Relaxed structures: Fddd TiSi2(111) on Pbam Bi2Al4O9(010)

2 cells of TiSi2(111) on 1 of Bi2Al4O9(010), with [01-1] along [001]; the film is strained by +1.5% and −4.3% in the plane and +1.1% along its normal. The learned potential PET-MAD placed the film on the substrate, for up to three pairs of terminations. DFT then relaxed up to 6 Å on each side of the interface, with the rest of the substrate held and the rest of the film rigid, and the same atoms of each slab alone.

The interface (20 Al, 10 Bi, 45 O, 32 Si and 16 Ti atoms), relaxed in r2SCAN+rVV10:
123
Lattice="5.6766 0 0 0 7.6954 0 0 0 50.4" pbc="T T F"
Bi 5.572 1.95 6.87
O 1.671 2.85 7.117
O 4.438 3.17 8.044
Al 2.818 2.617 8.402
O 0.07 0.734 8.627
O 2.887 0.828 8.69
Al 1.49 7.62 9.556
Al 4.265 7.638 9.564
O 2.351 3.442 9.872
O 2.864 6.432 9.933
O 0.027 6.534 10.017
Bi 0.128 2.687 10.759
Al 2.767 4.877 10.774
O 1.446 0.922 11.11
O 4.269 0.934 11.102
O 4.231 4.781 11.8
O 1.386 4.856 11.891
Al 2.868 1.151 12.185
Bi 5.615 6.415 12.158
O 2.83 2.782 12.812
O 0 2.746 12.946
O 2.838 0 13.5
Al 1.477 3.848 13.5
Al 4.199 3.848 13.5
O 0 4.949 14.055
O 2.838 4.905 14.206
Bi 0 1.285 14.838
Al 2.838 6.551 14.814
O 1.421 2.874 15.17
O 4.256 2.874 15.17
O 1.421 6.722 15.881
O 4.256 6.722 15.881
Al 2.838 2.703 16.238
Bi 0 5.132 16.214
O 2.838 1.058 16.846
O 0 1.102 16.997
Al 1.477 0 17.551
Al 4.199 0 17.551
O 2.838 3.848 17.551
O 0 6.594 18.106
O 2.838 6.638 18.257
Bi 0 2.563 18.889
Al 2.838 4.992 18.864
O 1.421 0.974 19.221
O 4.256 0.974 19.221
O 1.421 4.821 19.932
O 4.256 4.821 19.932
Al 2.838 1.145 20.289
Bi 0 6.411 20.265
O 2.838 2.79 20.896
O 0 2.746 21.048
O 2.838 0 21.602
Al 1.477 3.848 21.602
Al 4.199 3.848 21.602
O 0.011 4.937 22.182
O 2.837 4.89 22.286
Al 2.872 6.522 22.865
Bi 5.628 1.333 22.987
O 1.411 2.867 23.271
O 4.211 2.914 23.347
O 1.47 6.709 23.937
O 4.278 6.71 23.926
Al 2.768 2.795 24.43
Bi 0.1 5.044 24.381
O 2.867 1.163 25.132
O 0.035 1.117 25.151
O 2.409 4.114 25.547
Al 4.282 7.649 25.47
Al 1.489 7.658 25.498
O 0.081 6.623 26.18
O 2.915 6.785 26.396
Al 2.778 5.096 26.95
O 4.231 4.393 27.697
Bi 5.259 7.489 28.4
O 1.843 5.36 28.48
Si 4.513 4.334 29.288
Si 1.778 0.832 29.577
Si 1.225 4.75 29.895
Si 3.994 1.059 30.42
Ti 3.1 6.355 30.448
Ti 0.221 2.556 30.583
Ti 3.015 3.305 31.326
Ti 0.202 7.098 31.38
Si 4.954 4.819 31.821
Si 2.051 0.992 31.936
Si 2.077 5.563 32.624
Si 4.936 1.695 32.732
Si 1.096 3.311 33.001
Si 3.947 7.119 33.018
Si 3.878 4.019 33.897
Si 1.041 0.149 33.952
Ti 2.976 1.699 34.294
Ti 0.142 5.541 34.27
Ti 0.071 2.422 35.184
Ti 2.909 6.269 35.184
Si 4.846 0.104 35.54
Si 2.007 3.952 35.54
Si 1.976 0.853 36.445
Si 4.814 4.701 36.445
Si 3.812 2.445 36.778
Si 0.974 6.293 36.778
Si 0.944 3.194 37.677
Si 3.782 7.042 37.677
Ti 0.038 0.879 38.036
Ti 2.877 4.726 38.036
Ti 2.796 1.607 38.91
Ti 5.634 5.454 38.91
Si 4.77 3.131 39.263
Si 1.932 6.978 39.263
Si 4.662 0.037 40.192
Si 1.824 3.885 40.192
Si 0.861 1.595 40.539
Si 3.7 5.443 40.539
Si 3.623 2.358 41.235
Si 0.785 6.205 41.235
Ti 2.74 0.014 41.865
Ti 5.579 3.862 41.865
Ti 5.494 0.689 42.631
Ti 2.656 4.536 42.631
Si 1.619 2.274 43.048
Si 4.457 6.122 43.048
Si 3.92 2.417 43.571
Si 1.082 6.265 43.571

The slab of Pbam Bi2Al4O9(010) alone (20 Al, 10 Bi and 45 O atoms), relaxed in r2SCAN+rVV10:
75
Lattice="5.6766 0 0 0 7.6954 0 0 0 34.56" pbc="T T F"
Bi 5.572 1.95 6.597
O 1.671 2.85 6.843
O 4.438 3.17 7.771
Al 2.818 2.617 8.128
O 0.07 0.734 8.354
O 2.887 0.828 8.417
Al 1.49 7.62 9.282
Al 4.265 7.638 9.291
O 2.351 3.442 9.599
O 2.864 6.432 9.66
O 0.027 6.534 9.743
Bi 0.128 2.687 10.486
Al 2.767 4.877 10.5
O 1.446 0.922 10.837
O 4.269 0.934 10.828
O 4.231 4.781 11.527
O 1.386 4.856 11.618
Al 2.868 1.151 11.912
Bi 5.615 6.415 11.885
O 2.83 2.782 12.539
O 0 2.746 12.673
O 2.838 0 13.227
Al 1.477 3.848 13.227
Al 4.199 3.848 13.227
O 0 4.949 13.782
O 2.838 4.905 13.933
Al 2.838 6.551 14.54
Bi 0 1.285 14.565
O 1.421 2.874 14.897
O 4.256 2.874 14.897
O 1.421 6.722 15.608
O 4.256 6.722 15.608
Bi 0 5.132 15.941
Al 2.838 2.703 15.965
O 2.838 1.058 16.572
O 0 1.102 16.724
Al 1.477 0 17.278
Al 4.199 0 17.278
O 2.838 3.848 17.278
O 0 6.594 17.832
O 2.838 6.638 17.984
Bi 0 2.563 18.615
Al 2.838 4.992 18.591
O 1.421 0.974 18.948
O 4.256 0.974 18.948
O 1.421 4.821 19.659
O 4.256 4.821 19.659
Al 2.838 1.145 20.016
Bi 0 6.411 19.992
O 2.838 2.79 20.623
O 0 2.746 20.775
O 2.838 0 21.329
Al 1.477 3.848 21.329
Al 4.199 3.848 21.329
O 5.657 4.943 21.928
O 2.841 4.912 22.02
Al 2.808 6.544 22.646
Bi 0.056 1.282 22.68
O 4.283 2.831 22.943
O 1.442 2.908 23.032
O 1.406 6.759 23.733
O 4.226 6.773 23.727
Al 2.904 2.818 24.058
Bi 5.547 5.016 24.088
O 5.651 1.165 24.827
O 2.81 1.263 24.904
O 3.306 4.254 24.964
Al 1.412 0.052 25.271
Al 4.184 0.075 25.281
O 2.787 6.866 26.153
O 5.604 6.939 26.191
Al 2.854 5.077 26.441
O 1.237 4.53 26.824
O 4.017 4.828 27.71
Bi 0.096 5.764 27.968

The strained slab of Fddd TiSi2(111) alone (32 Si and 16 Ti atoms), relaxed in r2SCAN+rVV10:
48
Lattice="5.6766 0 0 0 7.6954 0 0 0 28" pbc="T T F"
Si 1.788 0.885 6.955
Si 4.627 4.733 6.955
Si 4.077 1.047 7.565
Si 1.238 4.895 7.565
Ti 0.221 2.613 7.923
Ti 3.059 6.46 7.923
Ti 2.995 3.289 8.721
Ti 0.156 7.137 8.721
Si 2.062 0.994 9.306
Si 4.901 4.842 9.306
Si 4.864 1.709 10.041
Si 2.026 5.557 10.041
Si 1.059 3.305 10.398
Si 3.897 7.152 10.398
Si 0.98 0.169 11.317
Si 3.819 4.017 11.317
Ti 2.934 1.698 11.663
Ti 0.096 5.546 11.663
Ti 0.018 2.436 12.572
Ti 2.856 6.284 12.572
Si 4.792 0.119 12.928
Si 1.954 3.967 12.928
Si 1.923 0.868 13.833
Si 4.761 4.715 13.833
Si 3.759 2.46 14.166
Si 0.921 6.307 14.166
Si 0.89 3.209 15.065
Si 3.729 7.057 15.065
Ti 5.662 0.893 15.424
Ti 2.823 4.741 15.424
Ti 2.742 1.621 16.298
Ti 5.581 5.469 16.298
Si 4.717 3.145 16.651
Si 1.878 6.993 16.651
Si 4.609 0.052 17.58
Si 1.77 3.899 17.58
Si 0.808 1.61 17.927
Si 3.646 5.458 17.927
Si 3.57 2.372 18.623
Si 0.731 6.22 18.623
Ti 2.687 0.029 19.253
Ti 5.525 3.877 19.253
Ti 5.441 0.703 20.019
Ti 2.603 4.551 20.019
Si 1.566 2.289 20.436
Si 4.404 6.136 20.436
Si 3.867 2.432 20.959
Si 1.028 6.28 20.959
